Relaxed structures from a DFT study of SiH3SiH2 adsorbed on Ru(0001) precovered with 1.9 acac per nm²

They can include metastable forms and reference structures, such as a clean host or a free molecule. Learned potentials proposed many of the starting structures, and made any amorphous part.

A slab (C15H26O6Ru100Si2), relaxed in rev-vdW-DF2 with the first 50 atoms held:
149
Lattice="13.5531 0 0 -6.7765 11.7373 0 0 0 25" pbc="T T F"
Ru 0 1.565 6
Ru 2.711 1.565 6
Ru 5.421 1.565 6
Ru 8.132 1.565 6
Ru 10.842 1.565 6
Ru -1.355 3.912 6
Ru 1.355 3.912 6
Ru 4.066 3.912 6
Ru 6.777 3.912 6
Ru 9.487 3.912 6
Ru -2.711 6.26 6
Ru 0 6.26 6
Ru 2.711 6.26 6
Ru 5.421 6.26 6
Ru 8.132 6.26 6
Ru -4.066 8.607 6
Ru -1.355 8.607 6
Ru 1.355 8.607 6
Ru 4.066 8.607 6
Ru 6.776 8.607 6
Ru -5.421 10.955 6
Ru -2.711 10.955 6
Ru 0 10.955 6
Ru 2.711 10.955 6
Ru 5.421 10.955 6
Ru 1.355 0.782 8.138
Ru 4.066 0.782 8.138
Ru 6.777 0.782 8.138
Ru 9.487 0.782 8.138
Ru 12.198 0.782 8.138
Ru 0 3.13 8.138
Ru 2.711 3.13 8.138
Ru 5.421 3.13 8.138
Ru 8.132 3.13 8.138
Ru 10.843 3.13 8.138
Ru -1.355 5.477 8.138
Ru 1.355 5.477 8.138
Ru 4.066 5.477 8.138
Ru 6.777 5.477 8.138
Ru 9.487 5.477 8.138
Ru -2.711 7.825 8.138
Ru 0 7.825 8.138
Ru 2.711 7.825 8.138
Ru 5.421 7.825 8.138
Ru 8.132 7.825 8.138
Ru -4.066 10.172 8.138
Ru -1.355 10.172 8.138
Ru 1.355 10.172 8.138
Ru 4.066 10.172 8.138
Ru 6.777 10.172 8.138
Ru 1.338 3.926 10.237
Ru 4.067 8.607 10.241
Ru 8.127 1.542 10.276
Ru 0.011 1.563 10.274
Ru 2.708 1.552 10.254
Ru 5.426 1.551 10.284
Ru 10.853 1.555 10.282
Ru -1.364 3.895 10.283
Ru 4.069 3.913 10.28
Ru 6.786 3.91 10.283
Ru 9.491 3.903 10.272
Ru 8.124 6.247 10.26
Ru -2.721 6.252 10.256
Ru 0.001 6.275 10.26
Ru 2.725 6.263 10.261
Ru 5.405 6.261 10.269
Ru -4.07 8.576 10.255
Ru -1.362 8.595 10.282
Ru 1.354 8.61 10.279
Ru 6.777 8.601 10.256
Ru -5.434 10.957 10.278
Ru -2.694 10.959 10.274
Ru 0.005 10.957 10.289
Ru 2.704 10.957 10.267
Ru 5.414 10.962 10.276
Ru 4.006 0.783 12.342
Ru 9.533 0.79 12.347
Ru 2.702 3.114 12.324
Ru 5.424 3.101 12.307
Ru 8.113 3.12 12.327
Ru 10.854 3.118 12.32
Ru 1.418 5.499 12.312
Ru 0.008 7.823 12.313
Ru 8.085 7.799 12.345
Ru 6.735 10.119 12.314
Ru -4.058 10.178 12.34
Ru -1.352 10.152 12.341
Ru 4.091 10.172 12.301
Ru 6.752 0.797 12.43
Ru 12.252 0.753 12.357
Ru -0.009 3.117 12.394
Ru -1.257 5.433 12.391
Ru 9.434 5.413 12.417
Ru 6.716 5.462 12.388
Ru -2.677 7.823 12.448
Ru 2.704 7.853 12.378
Ru 5.433 7.878 12.406
Ru 1.376 10.178 12.358
Ru 1.367 0.708 12.455
Ru 4.046 5.399 12.47
H 8.145 4.688 13.466
H -0.972 5.36 14.047
H -4.039 10.338 14.046
O -0.019 0.884 14.081
O 2.766 1.007 14.098
O 2.62 5.649 14.083
O 5.37 5.683 14.097
Si -2.662 6.147 14.124
Si -4.17 8.606 14.129
C 2.64 2.377 14.342
O 9.458 1.27 14.416
C 0.016 2.238 14.401
C 2.659 7.011 14.368
C 5.284 7.046 14.391
C 3.954 7.661 14.439
H -1.364 9.723 14.379
O 1.262 10.474 14.398
C 1.29 2.918 14.457
C 0.211 11.271 14.488
C 7.09 0.969 14.644
C 8.338 1.65 14.897
H 4.693 2.715 14.918
H 1.253 3.905 14.925
H 0.6 7.095 15.002
H 3.937 8.629 14.951
C -1.051 10.616 14.997
H 6.222 1.43 15.119
H 11.512 2.295 15.07
H -1.895 11.306 15.113
C 3.679 2.897 15.312
H 7.238 7.047 15.282
C 1.591 7.434 15.348
C -1.045 2.62 15.407
H 3.569 3.977 15.465
C 6.237 7.446 15.493
H 1.569 8.525 15.461
H -1.053 3.704 15.582
H -2.656 6.074 15.627
H 6.304 8.539 15.584
H -4.185 8.619 15.632
H 9.173 3.469 15.688
C 8.355 2.769 15.904
H 7.399 3.31 15.921
H -0.817 10.138 15.968
H 3.58 2.373 16.28
H 1.789 6.964 16.33
H -0.827 2.11 16.363
H 5.882 7.028 16.453
H 8.52 2.334 16.906

A slab (C15H26O6Ru100Si2), relaxed in rev-vdW-DF2 with the first 50 atoms held:
149
Lattice="13.5531 0 0 -6.7765 11.7373 0 0 0 25" pbc="T T F"
Ru 0 1.565 6
Ru 2.711 1.565 6
Ru 5.421 1.565 6
Ru 8.132 1.565 6
Ru 10.842 1.565 6
Ru -1.355 3.912 6
Ru 1.355 3.912 6
Ru 4.066 3.912 6
Ru 6.777 3.912 6
Ru 9.487 3.912 6
Ru -2.711 6.26 6
Ru 0 6.26 6
Ru 2.711 6.26 6
Ru 5.421 6.26 6
Ru 8.132 6.26 6
Ru -4.066 8.607 6
Ru -1.355 8.607 6
Ru 1.355 8.607 6
Ru 4.066 8.607 6
Ru 6.776 8.607 6
Ru -5.421 10.955 6
Ru -2.711 10.955 6
Ru 0 10.955 6
Ru 2.711 10.955 6
Ru 5.421 10.955 6
Ru 1.355 0.782 8.138
Ru 4.066 0.782 8.138
Ru 6.777 0.782 8.138
Ru 9.487 0.782 8.138
Ru 12.198 0.782 8.138
Ru 0 3.13 8.138
Ru 2.711 3.13 8.138
Ru 5.421 3.13 8.138
Ru 8.132 3.13 8.138
Ru 10.843 3.13 8.138
Ru -1.355 5.477 8.138
Ru 1.355 5.477 8.138
Ru 4.066 5.477 8.138
Ru 6.777 5.477 8.138
Ru 9.487 5.477 8.138
Ru -2.711 7.825 8.138
Ru 0 7.825 8.138
Ru 2.711 7.825 8.138
Ru 5.421 7.825 8.138
Ru 8.132 7.825 8.138
Ru -4.066 10.172 8.138
Ru -1.355 10.172 8.138
Ru 1.355 10.172 8.138
Ru 4.066 10.172 8.138
Ru 6.777 10.172 8.138
Ru -4.067 8.593 10.25
Ru -2.696 10.96 10.248
Ru 0.006 1.57 10.291
Ru 2.707 1.561 10.267
Ru 5.42 1.573 10.273
Ru 8.135 1.559 10.278
Ru 10.842 1.56 10.29
Ru -1.359 3.905 10.271
Ru 1.356 3.912 10.28
Ru 4.067 3.91 10.282
Ru 6.783 3.905 10.278
Ru 9.491 3.904 10.277
Ru -2.715 6.276 10.252
Ru 0.013 6.275 10.263
Ru 2.722 6.26 10.285
Ru 5.42 6.262 10.276
Ru 8.133 6.267 10.258
Ru -1.356 8.597 10.262
Ru 1.353 8.608 10.275
Ru 4.067 8.599 10.283
Ru 6.775 8.612 10.27
Ru 5.415 10.947 10.276
Ru -5.433 10.961 10.278
Ru 0.011 10.955 10.276
Ru 2.713 10.954 10.271
Ru 6.734 0.744 12.327
Ru 4.127 0.778 12.304
Ru 0.004 3.143 12.337
Ru 5.426 3.104 12.309
Ru 10.844 3.118 12.344
Ru -1.305 5.463 12.342
Ru 4.087 5.477 12.336
Ru 6.8 5.484 12.332
Ru 8.105 7.832 12.343
Ru -0.01 7.867 12.325
Ru -1.315 10.183 12.32
Ru 1.327 10.155 12.315
Ru 4.087 10.167 12.306
Ru 6.76 10.165 12.319
Ru 9.467 0.738 12.413
Ru 12.219 0.736 12.365
Ru 1.365 0.775 12.367
Ru 2.748 3.107 12.385
Ru 8.115 3.112 12.358
Ru 1.365 5.51 12.357
Ru 9.448 5.457 12.361
Ru 2.693 7.85 12.353
Ru 5.448 7.848 12.447
Ru -4.044 10.252 12.352
Ru -2.668 7.869 12.474
H -1.28 5.191 14.026
H -3.974 10.485 14.028
H 9.453 5.237 14.058
Si -2.658 6.238 14.138
Si -4.175 8.711 14.122
H 12.864 0.869 14.187
H 1.055 6.065 14.15
H 7.042 5.032 14.294
O 10.831 2.925 14.396
O 0.206 3.222 14.386
C 1.379 3.803 14.441
O 4.322 5.658 14.364
C 5.354 6.499 14.417
O 1.598 0.843 14.51
C 10.746 1.627 14.501
O 8.037 2.876 14.464
O 2.775 8.123 14.476
C 9.478 0.945 14.627
C 2.599 3.022 14.603
C 8.217 1.626 14.734
C 5.157 7.929 14.655
C 11.984 0.885 14.922
H 6.14 1.073 14.887
C 2.509 1.623 14.939
C 1.409 5.242 14.885
C 6.621 5.867 14.937
H 3.445 3.565 15.032
H 7.419 6.588 15.139
C 3.853 8.388 15.082
H 2.732 11.68 15.057
H 2.391 5.56 15.243
H 5.999 8.416 15.155
H 5.009 11.596 15.242
C 7.086 0.92 15.437
H 3.9 0.116 15.584
H 0.621 5.365 15.648
H -2.656 6.22 15.637
H -4.206 8.749 15.629
H 0.483 11.581 15.564
H 12.479 1.472 15.715
H 6.36 5.3 15.85
C 3.457 1.051 15.96
H 4.245 1.759 16.243
H 6.968 1.399 16.426
C 3.746 9.14 16.381
H 2.808 9.708 16.427
H 4.609 9.803 16.534
H 2.868 0.792 16.857
H 3.75 8.414 17.213

A slab (C15H26O6Ru100Si2), relaxed in rev-vdW-DF2 with the first 50 atoms held:
149
Lattice="13.5531 0 0 -6.7765 11.7373 0 0 0 25" pbc="T T F"
Ru 0 1.565 6
Ru 2.711 1.565 6
Ru 5.421 1.565 6
Ru 8.132 1.565 6
Ru 10.842 1.565 6
Ru -1.355 3.912 6
Ru 1.355 3.912 6
Ru 4.066 3.912 6
Ru 6.777 3.912 6
Ru 9.487 3.912 6
Ru -2.711 6.26 6
Ru 0 6.26 6
Ru 2.711 6.26 6
Ru 5.421 6.26 6
Ru 8.132 6.26 6
Ru -4.066 8.607 6
Ru -1.355 8.607 6
Ru 1.355 8.607 6
Ru 4.066 8.607 6
Ru 6.776 8.607 6
Ru -5.421 10.955 6
Ru -2.711 10.955 6
Ru 0 10.955 6
Ru 2.711 10.955 6
Ru 5.421 10.955 6
Ru 1.355 0.782 8.138
Ru 4.066 0.782 8.138
Ru 6.777 0.782 8.138
Ru 9.487 0.782 8.138
Ru 12.198 0.782 8.138
Ru 0 3.13 8.138
Ru 2.711 3.13 8.138
Ru 5.421 3.13 8.138
Ru 8.132 3.13 8.138
Ru 10.843 3.13 8.138
Ru -1.355 5.477 8.138
Ru 1.355 5.477 8.138
Ru 4.066 5.477 8.138
Ru 6.777 5.477 8.138
Ru 9.487 5.477 8.138
Ru -2.711 7.825 8.138
Ru 0 7.825 8.138
Ru 2.711 7.825 8.138
Ru 5.421 7.825 8.138
Ru 8.132 7.825 8.138
Ru -4.066 10.172 8.138
Ru -1.355 10.172 8.138
Ru 1.355 10.172 8.138
Ru 4.066 10.172 8.138
Ru 6.777 10.172 8.138
Ru -2.717 6.271 10.249
Ru 6.796 8.613 10.248
Ru 0.01 1.564 10.287
Ru 2.699 1.557 10.277
Ru 5.424 1.563 10.281
Ru 8.123 1.56 10.281
Ru 10.834 1.562 10.284
Ru -1.367 3.906 10.27
Ru 1.353 3.915 10.27
Ru 4.063 3.901 10.283
Ru 6.768 3.901 10.27
Ru 9.496 3.907 10.284
Ru 2.723 6.25 10.273
Ru 5.413 6.249 10.254
Ru 0.004 6.276 10.267
Ru 8.13 6.258 10.252
Ru -4.064 8.591 10.256
Ru -1.356 8.602 10.261
Ru 1.363 8.6 10.288
Ru 4.053 8.61 10.253
Ru -5.439 10.955 10.311
Ru -2.699 10.959 10.258
Ru 0.007 10.963 10.282
Ru 2.695 10.958 10.275
Ru 5.422 10.951 10.275
Ru 4.079 0.772 12.302
Ru 9.466 0.778 12.345
Ru -0.006 3.148 12.337
Ru 5.428 3.134 12.311
Ru 8.107 3.15 12.338
Ru 10.834 3.132 12.31
Ru 1.345 5.495 12.309
Ru 6.771 5.484 12.309
Ru 0 7.822 12.319
Ru 5.438 7.806 12.312
Ru -1.358 10.17 12.303
Ru 4.109 10.169 12.316
Ru 1.359 0.779 12.406
Ru 12.182 0.792 12.36
Ru 2.716 3.118 12.354
Ru -1.287 5.444 12.387
Ru 9.421 5.439 12.414
Ru 4.089 5.466 12.368
Ru 2.718 7.793 12.396
Ru 8.071 7.79 12.354
Ru 1.35 10.139 12.351
Ru 6.709 10.137 12.373
Ru -4.05 10.239 12.385
Ru 6.737 0.786 12.465
Ru -2.666 7.862 12.466
H -1.116 5.236 14.05
H 11.488 0.927 14.124
H 9.316 5.337 14.102
Si -2.64 6.221 14.134
Si -4.173 8.662 14.117
O 5.152 9.743 14.104
H -3.921 10.459 14.059
C 4.97 8.365 14.341
O 9.156 0.816 14.384
C 0.071 1.671 14.448
O -0.031 2.978 14.4
H 8.356 3.435 14.444
O 3.91 5.664 14.382
C 7.91 1.271 14.459
O 2.878 2.866 14.459
C 3.52 8.033 14.467
O 1.04 9.99 14.453
C 1.36 1.01 14.623
C 3.077 6.684 14.571
C 6.764 0.385 14.664
C 12.392 0.909 14.85
H 1.294 5.454 14.794
H 2.884 8.798 14.93
C 2.511 1.795 15.021
C 7.791 2.665 15.036
C 0.183 10.739 15.015
H 1.29 0.034 15.11
H 5.792 11.605 15.138
H 5.918 0.864 15.161
H 6.755 3.005 15.158
C 1.787 6.329 15.266
H 1.087 7.175 15.297
H 6.898 8.146 15.293
H 5.799 6.755 15.511
C 5.854 7.851 15.456
H -2.63 6.182 15.633
H -4.199 8.691 15.625
H -1.507 9.602 15.624
H 11.901 1.47 15.665
H 8.311 2.67 16.013
H 3.585 0.264 16.062
C -0.649 10.115 16.1
C 3.302 1.319 16.208
H 4.196 1.939 16.348
H 2.03 6.011 16.297
H 5.508 8.274 16.42
H -0.061 9.344 16.616
H -1.031 10.851 16.82
H 2.68 1.361 17.118
